Relaxed structures: I4/mmm Ba2HfS4(110) on I-42d CuGaSe2(101)

2 cells of Ba2HfS4(110) on 3 of CuGaSe2(101), with [1-10] along [11-1]; the film is strained by −2.2% and −3.1% in the plane and +2.3% along its normal. The learned potential PET-MAD placed the film on the substrate, for up to three pairs of terminations. DFT then relaxed up to 6 Å on each side of the interface, with the rest of the substrate held and the rest of the film rigid, and the same atoms of each slab alone.

The interface (28 Ba, 30 Cu, 30 Ga, 14 Hf, 56 S and 60 Se atoms), relaxed in r2SCAN+rVV10:
218
Lattice="-2.7971 6.1885 0 -13.9858 -6.1885 0 0 0 64" pbc="T T F"
Se -15.368 -0.883 7.33
Se -9.774 -0.883 7.33
Se -4.179 -0.883 7.33
Se -12.672 -3.274 8.341
Se -9.874 2.914 8.341
Se -4.28 2.914 8.341
Ga -14.379 0.838 8.518
Ga -8.784 0.838 8.518
Ga -3.19 0.838 8.518
Ga -11.201 -1.532 9.114
Ga -5.606 -1.532 9.114
Ga -2.809 4.657 9.114
Se -12.502 0.423 9.894
Se -6.907 0.423 9.894
Se -1.313 0.423 9.894
Cu -13.873 -3.852 10.334
Cu -11.076 2.336 10.334
Cu -5.482 2.336 10.334
Se -15.382 -2.083 11.031
Se -9.787 -2.083 11.031
Se -6.99 4.105 11.031
Cu -14.018 -0.21 11.647
Cu -8.424 -0.21 11.647
Cu -2.829 -0.21 11.647
Se -12.592 -4.522 12.265
Se -9.795 1.666 12.265
Se -4.201 1.666 12.265
Ga -11.189 -2.662 12.906
Ga -8.392 3.527 12.906
Ga -2.797 3.527 12.906
Se -12.609 -0.798 13.53
Se -7.015 -0.798 13.53
Se -4.217 5.39 13.53
Ga -13.986 -5.124 14.154
Ga -11.189 1.065 14.154
Ga -5.594 1.065 14.154
Se -9.79 -3.251 14.797
Se -6.993 2.938 14.797
Se -1.399 2.938 14.797
Cu -13.986 -1.397 15.401
Cu -8.392 -1.397 15.401
Cu -5.594 4.791 15.401
Se -15.363 0.466 16.025
Se -9.768 0.466 16.025
Se -4.174 0.466 16.025
Cu -11.189 -3.859 16.649
Cu -8.392 2.329 16.649
Cu -2.797 2.329 16.649
Se -12.587 -2.006 17.253
Se -6.993 -2.006 17.253
Se -4.196 4.183 17.253
Ga -11.189 -0.133 17.896
Ga -5.594 -0.133 17.896
Ga -2.797 6.055 17.896
Se -12.609 1.73 18.52
Se -7.014 1.73 18.52
Se -1.42 1.73 18.52
Ga -13.986 -2.595 19.144
Ga -8.392 -2.595 19.144
Ga -5.594 3.593 19.144
Se -15.384 -0.722 19.787
Se -9.79 -0.722 19.787
Se -4.196 -0.722 19.787
Cu -13.986 1.131 20.392
Cu -8.392 1.131 20.392
Cu -2.797 1.131 20.392
Se -12.566 -3.194 21.015
Se -9.768 2.994 21.015
Se -4.174 2.994 21.015
Cu -11.189 -1.331 21.639
Cu -5.594 -1.331 21.639
Cu -2.797 4.858 21.639
Se -12.587 0.523 22.244
Se -6.993 0.523 22.244
Se -1.399 0.523 22.244
Ga -13.986 -3.793 22.887
Ga -11.189 2.396 22.887
Ga -5.594 2.396 22.887
Se -15.406 -1.93 23.51
Se -9.812 -1.93 23.51
Se -7.014 4.259 23.51
Ga -13.986 -0.066 24.134
Ga -8.392 -0.066 24.134
Ga -2.797 -0.066 24.134
Se -12.587 -4.382 24.777
Se -9.79 1.806 24.777
Se -4.196 1.806 24.777
Cu -11.189 -2.529 25.382
Cu -8.392 3.66 25.382
Cu -2.797 3.66 25.382
Se -12.566 -0.665 26.006
Se -6.971 -0.665 26.006
Se -4.174 5.523 26.006
Cu -5.604 1.2 26.622
Cu -13.937 -5.035 26.66
Cu -11.143 1.168 26.671
Se -1.395 3.004 27.123
Se -9.73 -3.137 27.247
Se -7.031 3.018 27.242
Ga -14.054 -1.307 27.788
Ga -5.634 4.905 27.819
Ga -8.28 -1.322 27.967
Se -15.315 0.626 28.513
Se -4.235 0.563 28.473
Se -9.757 0.544 28.558
Ga -2.784 2.432 29
Ga -11.165 -3.614 29.131
Ga -8.221 2.318 29.268
Se -4.161 4.322 29.639
Se -12.72 -1.868 29.684
Se -6.839 -1.926 29.897
Cu -0.342 0.231 29.903
Cu -11.137 -0.106 30.297
Cu -5.259 -0.129 30.562
Se -1.568 1.9 30.926
Cu -5.982 3.696 31.028
Se -6.907 1.578 31.13
Se -10.067 -3.996 31.235
Cu -13.58 -3.184 31.503
Cu -8.44 -2.314 31.612
S -3.72 -0.664 32.19
S -11.549 -0.531 32.402
Hf -10.838 -2.546 33.438
S -13.092 -3.619 33.64
S -3.142 4.57 33.611
S -8.501 -1.716 33.769
Hf -5.513 3.884 33.77
Ba -14.301 -0.415 33.882
Ba -1.9 1.473 33.994
Ba -10.175 1.425 34.139
Ba -5.997 -0.257 34.163
S -7.563 2.672 34.363
S -10.214 -4.149 35.403
S -4.535 2.174 35.489
S -11.514 -1.135 35.604
S -3.108 -0.917 35.661
Hf -12.301 0.529 37.227
S -14.605 -0.482 37.282
Hf -3.918 0.656 37.328
Ba -12.819 -3.414 37.413
Ba -8.951 -1.697 37.429
S -6.212 -0.439 37.379
S -10.021 1.599 37.397
S -1.591 1.642 37.439
Ba -3.346 4.551 37.422
Ba -7.283 2.82 37.457
S -10.218 -4.054 39.111
S -11.618 -0.962 39.111
S -3.226 -0.962 39.111
S -4.624 2.135 39.111
S -13.22 -3.519 40.892
Hf -10.916 -2.51 40.892
S -8.615 -1.492 40.894
Ba -14.282 -0.291 40.892
Ba -5.891 -0.291 40.892
Ba -10.349 1.46 40.891
Ba -1.957 1.46 40.891
S -7.626 2.67 40.892
Hf -5.322 3.679 40.892
S -3.021 4.696 40.894
S -10.219 -4.056 42.671
S -11.617 -0.96 42.67
S -3.225 -0.96 42.67
S -4.625 2.133 42.671
Ba -12.883 -3.385 44.451
Ba -8.95 -1.634 44.45
S -14.619 -0.424 44.451
S -6.227 -0.424 44.451
Hf -12.315 0.585 44.452
Hf -3.924 0.585 44.452
S -10.014 1.602 44.454
S -1.623 1.602 44.454
Ba -7.289 2.803 44.451
Ba -3.356 4.554 44.45
S -10.218 -4.054 46.23
S -11.618 -0.962 46.23
S -3.226 -0.962 46.23
S -4.624 2.135 46.23
S -13.22 -3.519 48.011
Hf -10.916 -2.51 48.011
S -8.615 -1.492 48.013
Ba -14.282 -0.291 48.011
Ba -5.891 -0.291 48.011
Ba -10.349 1.46 48.01
Ba -1.957 1.46 48.01
S -7.626 2.67 48.011
Hf -5.322 3.679 48.011
S -3.021 4.696 48.013
S -10.219 -4.056 49.79
S -11.617 -0.96 49.789
S -3.225 -0.96 49.789
S -4.625 2.133 49.79
Ba -12.838 -3.421 51.51
Ba -8.952 -1.681 51.506
S -9.989 1.596 51.55
S -1.598 1.596 51.55
Ba -7.244 2.767 51.51
Ba -3.358 4.507 51.506
S -14.61 -0.477 51.557
S -6.219 -0.477 51.557
Hf -12.332 0.631 51.614
Hf -3.94 0.631 51.614
S -11.558 -1.077 53.218
S -3.167 -1.077 53.218
S -10.192 -4.1 53.438
S -4.598 2.089 53.438
Ba -14.344 -0.376 54.896
Ba -5.952 -0.376 54.896
Ba -10.235 1.459 54.889
Ba -1.844 1.459 54.889
S -13.004 -3.709 55.242
Hf -11.029 -2.249 55.227
S -8.627 -1.748 55.25
S -7.409 2.479 55.242
Hf -5.435 3.939 55.227
S -3.032 4.44 55.25
S -11.804 -0.538 56.665
S -3.413 -0.538 56.665

The strained slab of I4/mmm Ba2HfS4(110) alone (28 Ba, 14 Hf and 56 S atoms), relaxed in r2SCAN+rVV10:
98
Lattice="-2.7971 6.1885 0 -13.9858 -6.1885 0 0 0 38.4" pbc="T T F"
S -11.812 -0.565 6.986
S -3.42 -0.565 6.986
S -13.001 -3.754 8.423
Hf -11.039 -2.271 8.417
S -8.625 -1.793 8.408
S -7.407 2.434 8.423
Hf -5.444 3.918 8.417
S -3.03 4.395 8.408
Ba -10.243 1.439 8.748
Ba -1.852 1.439 8.748
Ba -14.354 -0.398 8.75
Ba -5.963 -0.398 8.75
S -10.197 -4.123 10.228
S -4.603 2.066 10.228
S -11.569 -1.089 10.418
S -3.178 -1.089 10.418
Hf -12.333 0.599 12.038
Hf -3.942 0.599 12.038
Ba -12.844 -3.448 12.132
Ba -8.952 -1.705 12.13
S -14.604 -0.522 12.089
S -6.212 -0.523 12.089
S -9.985 1.548 12.089
S -1.593 1.548 12.089
Ba -7.249 2.741 12.132
Ba -3.358 4.484 12.13
S -10.214 -4.086 13.858
S -11.614 -0.994 13.858
S -3.223 -0.994 13.858
S -4.62 2.102 13.858
S -13.216 -3.551 15.639
Hf -10.913 -2.542 15.639
S -8.612 -1.525 15.641
Ba -14.278 -0.324 15.639
Ba -5.887 -0.324 15.639
Ba -10.345 1.427 15.638
Ba -1.953 1.427 15.638
S -7.622 2.637 15.639
Hf -5.318 3.646 15.639
S -3.017 4.664 15.641
S -10.215 -4.088 17.418
S -11.613 -0.992 17.417
S -3.221 -0.992 17.417
S -4.621 2.1 17.418
Ba -12.88 -3.418 19.198
Ba -8.946 -1.667 19.197
S -14.615 -0.457 19.198
S -6.223 -0.457 19.198
Hf -12.311 0.552 19.198
Hf -3.92 0.552 19.198
S -10.01 1.569 19.201
S -1.619 1.569 19.201
Ba -7.285 2.771 19.198
Ba -3.352 4.522 19.197
S -10.214 -4.086 20.977
S -11.614 -0.994 20.977
S -3.223 -0.994 20.977
S -4.62 2.102 20.977
S -13.216 -3.551 22.758
Hf -10.913 -2.542 22.758
S -8.612 -1.525 22.76
Ba -14.278 -0.324 22.758
Ba -5.887 -0.324 22.758
Ba -10.345 1.427 22.757
Ba -1.953 1.427 22.757
S -7.622 2.637 22.758
Hf -5.318 3.646 22.758
S -3.017 4.664 22.76
S -10.215 -4.088 24.537
S -11.613 -0.992 24.536
S -3.221 -0.992 24.536
S -4.621 2.1 24.537
Ba -12.834 -3.454 26.257
Ba -8.948 -1.714 26.253
S -14.607 -0.509 26.304
S -6.215 -0.509 26.304
S -9.985 1.563 26.297
S -1.594 1.563 26.297
Ba -7.24 2.735 26.257
Ba -3.354 4.474 26.253
Hf -12.328 0.598 26.361
Hf -3.937 0.598 26.361
S -11.555 -1.109 27.965
S -3.163 -1.109 27.965
S -10.188 -4.132 28.185
S -4.594 2.056 28.185
Ba -14.34 -0.409 29.643
Ba -5.948 -0.409 29.643
Ba -10.232 1.426 29.636
Ba -1.84 1.426 29.636
S -13 -3.742 29.989
Hf -11.025 -2.282 29.974
S -8.623 -1.781 29.997
S -7.405 2.447 29.989
Hf -5.431 3.907 29.974
S -3.029 4.408 29.997
S -11.8 -0.57 31.412
S -3.409 -0.57 31.412

The interface (28 Ba, 30 Cu, 30 Ga, 14 Hf, 56 S and 60 Se atoms), relaxed in r2SCAN+rVV10:
218
Lattice="-2.7971 6.1885 0 -13.9858 -6.1885 0 0 0 64" pbc="T T F"
Se -12.968 1.667 7.292
Se -7.374 1.667 7.292
Se -1.78 1.667 7.292
Cu -14.066 -5.806 7.982
Cu -11.269 0.382 7.982
Cu -5.675 0.382 7.982
Cu -14.308 -3.24 8.577
Cu -8.714 -3.24 8.577
Cu -5.917 2.949 8.577
Se -15.28 -0.962 8.875
Se -9.686 -0.962 8.875
Se -4.092 -0.962 8.875
Ga -13.901 1.01 9.383
Ga -8.307 1.01 9.383
Ga -2.712 1.01 9.383
Se -12.566 -3.348 10.128
Se -9.768 2.841 10.128
Se -4.174 2.84 10.128
Ga -11.184 -1.436 10.725
Ga -5.59 -1.436 10.725
Ga -2.793 4.752 10.725
Se -12.591 0.419 11.363
Se -6.996 0.419 11.363
Se -1.402 0.419 11.363
Cu -13.991 -3.923 11.967
Cu -11.194 2.265 11.967
Cu -5.6 2.265 11.967
Se -15.363 -2.063 12.59
Se -9.768 -2.063 12.59
Se -6.971 4.126 12.59
Cu -13.986 -0.2 13.214
Cu -8.392 -0.199 13.214
Cu -2.797 -0.199 13.214
Se -12.587 -4.535 13.819
Se -9.79 1.654 13.819
Se -4.196 1.654 13.819
Ga -11.189 -2.662 14.462
Ga -8.392 3.527 14.462
Ga -2.797 3.527 14.462
Se -12.609 -0.798 15.085
Se -7.015 -0.798 15.085
Se -4.217 5.39 15.085
Ga -13.986 -5.124 15.709
Ga -11.189 1.065 15.709
Ga -5.594 1.065 15.709
Se -9.79 -3.251 16.352
Se -6.993 2.938 16.352
Se -1.399 2.938 16.352
Cu -13.986 -1.397 16.957
Cu -8.392 -1.397 16.957
Cu -5.594 4.791 16.957
Se -15.363 0.466 17.581
Se -9.768 0.466 17.581
Se -4.174 0.466 17.581
Cu -11.189 -3.859 18.204
Cu -8.392 2.329 18.204
Cu -2.797 2.329 18.204
Se -12.587 -2.006 18.809
Se -6.993 -2.006 18.809
Se -4.196 4.183 18.809
Ga -11.189 -0.133 19.452
Ga -5.594 -0.133 19.452
Ga -2.797 6.055 19.452
Se -12.609 1.73 20.076
Se -7.014 1.73 20.076
Se -1.42 1.73 20.076
Ga -13.986 -2.595 20.699
Ga -8.392 -2.595 20.699
Ga -5.594 3.593 20.699
Se -15.384 -0.722 21.343
Se -9.79 -0.722 21.343
Se -4.196 -0.722 21.343
Cu -13.986 1.131 21.947
Cu -8.392 1.131 21.947
Cu -2.797 1.131 21.947
Se -12.566 -3.194 22.571
Se -9.768 2.994 22.571
Se -4.174 2.994 22.571
Cu -11.189 -1.331 23.195
Cu -5.594 -1.331 23.195
Cu -2.797 4.858 23.195
Se -12.587 0.523 23.799
Se -6.993 0.523 23.799
Se -1.399 0.523 23.799
Ga -13.986 -3.793 24.442
Ga -11.189 2.396 24.442
Ga -5.594 2.396 24.442
Se -15.406 -1.93 25.066
Se -9.812 -1.93 25.066
Se -7.014 4.259 25.066
Ga -13.986 -0.066 25.69
Ga -8.392 -0.066 25.69
Ga -2.797 -0.066 25.69
Se -4.113 1.872 26.27
Se -12.618 -4.399 26.37
Se -9.825 1.747 26.361
Cu -11.231 -2.522 26.913
Cu -8.444 3.608 26.872
Cu -2.693 3.689 27.052
Se -6.997 -0.72 27.49
Se -12.559 -0.652 27.607
Se -4.153 5.561 27.563
Cu -5.668 1.182 27.882
Cu -13.92 -5.016 28.334
Cu -11.021 1.105 28.398
Se -9.726 -3.195 28.648
Se -6.919 3.075 28.631
Se -15.356 -3.151 28.969
Ga -2.95 -1.119 29.31
Ga -8.373 -1.325 29.397
Ga -13.936 -1.197 29.538
Se -4.528 0.588 29.838
Se -15.391 0.583 30.285
Se -9.583 0.558 30.279
Ga -11.125 -3.714 30.52
Ga -3.25 2.564 30.459
Ga -8.118 2.478 30.598
Se -6.976 -2.112 31.151
Se -4.271 4.679 31.185
Se -12.233 -1.703 31.25
S -9.709 -4.294 32.234
S -3.357 1.702 32.573
S -7.032 2.548 32.745
Ba -5.55 -0.375 33.308
Hf -4.715 3.463 33.672
Ba -14.02 -0.388 33.843
Hf -10.507 -2.661 33.875
Ba -9.875 1.552 33.931
S -12.76 -3.636 34.229
S -8.39 -1.352 34.199
S -2.701 4.601 34.413
Ba -1.298 1.214 34.482
S -3.227 -1.249 35.369
S -11.397 -0.862 35.387
S -4.677 1.878 35.596
S -9.86 -4.036 35.712
Hf -3.75 0.339 37.305
Ba -8.667 -1.709 37.427
S -14.304 -0.581 37.446
Hf -12.007 0.431 37.353
S -9.678 1.463 37.392
Ba -12.571 -3.523 37.462
S -1.4 1.405 37.488
Ba -3.051 4.356 37.52
S -5.927 -0.673 37.719
Ba -6.997 2.647 37.651
S -9.887 -4.206 39.154
S -11.287 -1.114 39.154
S -2.895 -1.114 39.154
S -4.293 1.982 39.154
S -12.889 -3.676 40.937
Hf -10.588 -2.658 40.935
S -8.285 -1.649 40.935
Ba -13.953 -0.44 40.934
Ba -5.562 -0.44 40.934
Ba -10.02 1.311 40.934
Ba -1.629 1.311 40.934
S -7.295 2.512 40.937
Hf -4.994 3.53 40.935
S -2.691 4.539 40.935
S -9.888 -4.209 42.713
S -11.286 -1.112 42.714
S -2.894 -1.112 42.714
S -4.294 1.98 42.713
Ba -12.555 -3.534 44.493
Ba -8.621 -1.783 44.494
S -14.288 -0.582 44.497
S -5.896 -0.582 44.497
Hf -11.987 0.436 44.494
Hf -3.596 0.436 44.494
S -9.683 1.445 44.494
S -1.292 1.445 44.494
Ba -6.96 2.655 44.493
Ba -3.027 4.406 44.494
S -9.887 -4.206 46.273
S -11.287 -1.114 46.273
S -2.895 -1.114 46.273
S -4.293 1.982 46.273
S -12.889 -3.676 48.056
Hf -10.588 -2.658 48.054
S -8.285 -1.649 48.054
Ba -13.953 -0.44 48.053
Ba -5.562 -0.44 48.053
Ba -10.02 1.311 48.053
Ba -1.629 1.311 48.053
S -7.295 2.512 48.056
Hf -4.994 3.53 48.054
S -2.691 4.539 48.054
S -9.888 -4.209 49.832
S -11.286 -1.112 49.833
S -2.894 -1.112 49.833
S -4.294 1.98 49.832
Ba -12.553 -3.487 51.548
Ba -6.958 2.702 51.548
Ba -8.667 -1.747 51.553
S -14.313 -0.576 51.593
S -5.921 -0.576 51.593
S -9.692 1.497 51.599
S -1.3 1.497 51.599
Ba -3.073 4.441 51.553
Hf -11.97 0.39 51.657
Hf -3.579 0.39 51.657
S -9.947 -4.091 53.261
S -4.352 2.097 53.261
S -11.313 -1.069 53.481
S -2.921 -1.069 53.481
Ba -14.067 -0.439 54.932
Ba -5.675 -0.439 54.932
Ba -9.959 1.397 54.939
Ba -1.567 1.396 54.939
S -12.878 -3.42 55.293
Hf -10.476 -2.919 55.27
S -8.501 -1.459 55.285
S -7.284 2.768 55.293
Hf -4.882 3.27 55.27
S -2.907 4.73 55.285
S -12.498 1.558 56.708
S -4.106 1.558 56.708
